Relaxed point defects in TaAgCu2Te4 (P-42m)

Each is one defect in a periodic cell, named by the atoms that it adds and removes. Nearby atoms may have rearranged, and its site needn't be the most stable one. Unless it was free, the lattice is the bulk crystal's, which may come from another functional.

One interstitial H atom (Ag6Cu12HTa6Te24, charge -1), loosely relaxed in r2SCAN+rVV10:
49
Lattice="5.9345 -5.9345 6.28 5.9345 -5.9345 -6.28 5.9345 11.869 0" pbc="T T T"
Ta 11.857 5.918 -6.269
Cu 8.877 0.003 -6.242
Te 7.48 -4.394 -4.771
Te 10.297 4.341 -4.778
Ag 11.851 -0.007 -3.122
Ag 11.855 5.914 -3.126
Ag 5.927 -0.024 -3.027
Te 4.313 1.608 -1.553
Te 7.497 -7.499 -1.465
Te 10.295 -4.387 -1.464
Te 7.503 -1.643 -1.502
Te 13.409 -1.576 -1.462
Te 10.274 1.546 -1.472
Te 16.229 1.554 -1.464
Te 7.489 4.352 -1.491
Te 10.29 7.492 -1.498
Te 7.488 10.296 -1.49
Cu 11.85 -8.905 0.048
Ta 11.847 -5.943 0.034
Cu 11.848 -2.977 0.041
Cu 5.873 -2.907 0.009
Cu 2.953 -0.012 0.012
Cu 8.793 -0.024 -0.004
Ta 11.836 -0.005 0.018
Cu 14.819 -0.007 0.037
Cu 5.941 2.953 0.021
Cu 11.853 2.962 0.006
Ta 5.913 5.913 0.005
Cu 8.889 5.929 -0.007
Ta 11.848 5.938 0.007
Cu 5.928 8.884 -0.013
Cu 8.89 -5.935 0.055
Ta 5.804 0.084 0.132
H 4.791 1.113 1.172
Te 10.293 -7.504 1.541
Te 7.457 -4.356 1.494
Te 13.405 -4.386 1.539
Te 10.263 -1.564 1.498
Te 7.57 1.574 1.55
Te 13.41 1.561 1.515
Te 4.359 4.36 1.504
Te 10.286 4.367 1.502
Te 7.479 7.477 1.497
Te 4.287 -1.67 1.557
Ag 11.851 -0.023 3.149
Ag 5.92 -0.036 3.171
Ag 11.86 5.933 3.151
Te 7.482 -1.58 4.826
Te 10.279 1.548 4.792

One interstitial H atom (Ag12Cu24HTa12Te48, charge +1), relaxed in r2SCAN+rVV10:
97
Lattice="-5.9345 -11.869 -6.28 5.9345 -11.869 6.28 -11.869 5.9345 6.28" pbc="T T T"
Ag -5.941 -11.837 -3.149
Te -1.556 -16.287 -1.487
Te -4.373 -13.421 -1.512
Te -7.502 -10.298 -1.484
Te -1.569 -10.311 -1.499
Te -10.308 -7.495 -1.487
Te -4.36 -7.5 -1.482
Te -1.566 -4.367 -1.488
Cu -2.982 -17.829 0.019
Ta -0.004 -17.845 -0.005
Cu -5.941 -14.836 -0.023
Ta -11.865 -11.861 -0.005
Cu -8.903 -11.88 -0.003
Ta -5.928 -11.864 -0.003
Cu -2.966 -11.869 -0.001
Cu -11.889 -8.894 -0.006
Cu -5.929 -8.897 0.009
Cu -0.009 -8.913 -0.007
Cu -14.845 -5.9 -0.034
Ta -11.868 -5.921 -0.001
Cu -8.903 -5.93 0.008
Ta -5.936 -5.935 0.003
Cu -2.961 -5.93 0.014
Ta 0.005 -5.935 0.004
Cu -5.94 -2.973 0.001
Cu 0.003 -2.966 0.005
Te -16.277 -4.324 1.444
Te -4.374 -16.232 1.484
Te -7.489 -13.434 1.487
Te -1.569 -13.444 1.488
Te -10.297 -10.286 1.478
Te -4.365 -10.306 1.498
Te -13.458 -7.471 1.479
Te -7.498 -7.494 1.498
Te -1.559 -7.5 1.496
Te -10.303 -4.369 1.504
Te -4.374 -4.369 1.495
Te -7.496 -1.565 1.495
Te -1.559 -1.554 1.492
Te -1.585 -19.319 1.608
Ag -5.927 -17.805 3.134
Ag -11.813 -11.874 3.129
Ag -5.933 -11.872 3.139
Ag -0.003 -11.876 3.138
Ag -11.878 -5.937 3.135
Ag -5.937 -5.926 3.142
Ag 0.005 -5.932 3.139
Ag -5.939 0.001 3.141
Ag 0.042 -17.759 3.17
Ag -11.85 0.02 3.155
Te 4.342 -10.335 4.746
Te -7.479 -16.222 4.768
Te -1.576 -16.236 4.788
Te -10.144 -13.365 4.788
Te -4.365 -13.435 4.783
Te 1.564 -13.436 4.791
Te -7.488 -10.294 4.785
Te -1.563 -10.307 4.785
Te -10.316 -7.517 4.771
Te -4.373 -7.496 4.785
Te 1.563 -7.509 4.791
Te -7.509 -4.37 4.791
Te -1.571 -4.378 4.778
Te -10.299 -1.565 4.797
Te -4.376 -1.566 4.783
Te -7.505 1.564 4.782
H -12.569 -13.589 5.424
Cu -11.911 -14.776 6.224
Cu -5.924 -14.829 6.287
Ta -5.921 -11.873 6.278
Cu -2.962 -11.877 6.279
Ta 0.001 -11.867 6.28
Cu 2.961 -11.864 6.291
Cu -8.848 -11.813 6.346
Cu -11.869 -8.925 6.276
Cu -5.927 -8.897 6.293
Cu -0.002 -8.902 6.286
Cu -8.911 -5.959 6.27
Ta -11.874 -5.948 6.269
Ta -5.939 -5.932 6.275
Cu -2.97 -5.928 6.28
Ta -0.003 -5.934 6.275
Cu -5.941 -2.957 6.282
Cu -8.901 0.014 6.287
Te -7.473 -13.432 7.803
Te -10.311 -10.298 7.774
Te -4.36 -10.309 7.77
Te 1.56 -10.3 7.784
Te -7.5 -7.505 7.774
Te -1.566 -7.492 7.773
Te -10.311 -4.385 7.762
Te -4.371 -4.363 7.767
Te -7.49 -1.55 7.785
Te -10.304 1.572 7.781
Ag -5.914 -5.944 9.399
Te -4.373 -7.502 11.064
Ta -5.951 -5.941 12.533

One interstitial H atom (Ag12Cu24HTa12Te48, atomic moments summing to 0.7 μB), loosely relaxed in r2SCAN+rVV10:
97
Lattice="-5.9345 -11.869 -6.28 5.9345 -11.869 6.28 -11.869 5.9345 6.28" pbc="T T T"
Ag -5.929 -11.827 -3.16
Te -1.583 -16.298 -1.507
Te -4.381 -13.423 -1.514
Te -7.502 -10.293 -1.491
Te -1.577 -10.317 -1.503
Te -10.314 -7.492 -1.488
Te -4.368 -7.496 -1.488
Te -1.569 -4.368 -1.484
H -0.867 -19.379 -0.919
Cu -0.128 -20.712 -0.132
Ta -0.045 -17.914 -0.046
Cu -5.951 -14.831 -0.024
Cu -8.91 -11.869 -0.012
Ta -5.934 -11.862 -0.008
Cu -2.969 -11.88 -0.002
Cu -11.893 -8.893 -0.007
Cu -5.93 -8.896 0.007
Cu -0.016 -8.921 -0.006
Cu -14.861 -5.895 -0.02
Ta -11.877 -5.924 0.001
Cu -8.907 -5.928 0.008
Ta -5.939 -5.934 0.001
Cu -2.967 -5.939 0.011
Ta -0.001 -5.931 0.007
Cu -5.956 -2.983 0.006
Cu -0.005 -2.954 0.007
Cu -2.983 -17.819 0.053
Te -16.307 -4.302 1.423
Te -4.391 -16.221 1.49
Te -1.568 -13.462 1.477
Te -7.502 -13.425 1.482
Te -10.306 -10.286 1.476
Te -4.366 -10.309 1.495
Te -13.467 -7.475 1.479
Te -7.502 -7.495 1.498
Te -1.559 -7.502 1.498
Te -10.312 -4.369 1.505
Te -4.374 -4.37 1.497
Te -7.51 -1.567 1.498
Te -1.565 -1.546 1.496
Te -1.621 -19.345 1.642
Ag -5.939 -17.799 3.137
Ag 0.025 -17.77 3.146
Ag -11.804 -11.88 3.134
Ag -5.94 -11.869 3.138
Ag -0.019 -11.888 3.133
Ag -11.881 -5.946 3.135
Ag -5.94 -5.927 3.142
Ag 0.009 -5.938 3.144
Ag -5.947 0.001 3.14
Ag -11.863 0.014 3.151
Te -10.148 -13.413 4.736
Te 4.299 -10.363 4.716
Te -7.492 -16.222 4.778
Te -1.577 -16.243 4.786
Te 1.539 -13.457 4.786
Te -4.377 -13.438 4.782
Te -7.494 -10.296 4.783
Te -1.569 -10.312 4.785
Te -10.327 -7.529 4.773
Te -4.373 -7.493 4.785
Te 1.563 -7.502 4.807
Te -7.513 -4.373 4.792
Te -1.576 -4.376 4.773
Te -10.309 -1.565 4.799
Te -4.382 -1.565 4.781
Te -7.513 1.565 4.782
Ta 5.899 -11.854 6.245
Cu -5.934 -14.826 6.291
Ta -5.931 -11.864 6.278
Cu -2.973 -11.881 6.277
Ta -0.009 -11.877 6.28
Cu 2.942 -11.889 6.274
Cu -8.894 -11.84 6.291
Cu -11.886 -8.963 6.257
Cu -5.932 -8.903 6.277
Cu -0.006 -8.905 6.286
Ta -11.881 -5.957 6.264
Cu -8.918 -5.964 6.268
Ta -5.941 -5.934 6.278
Cu -2.974 -5.923 6.282
Ta -0.01 -5.93 6.278
Cu -5.945 -2.957 6.282
Cu -8.905 0.012 6.289
Ta -5.939 0.008 6.275
Te -7.493 -13.417 7.786
Te -10.307 -10.311 7.766
Te -4.365 -10.304 7.773
Te 1.558 -10.314 7.774
Te -7.506 -7.513 7.762
Te -1.573 -7.493 7.774
Te -10.32 -4.395 7.764
Te -4.38 -4.365 7.773
Te -7.492 -1.549 7.785
Te -10.31 1.575 7.781
Ag -5.932 -5.955 9.394
Te -4.381 -7.491 11.067
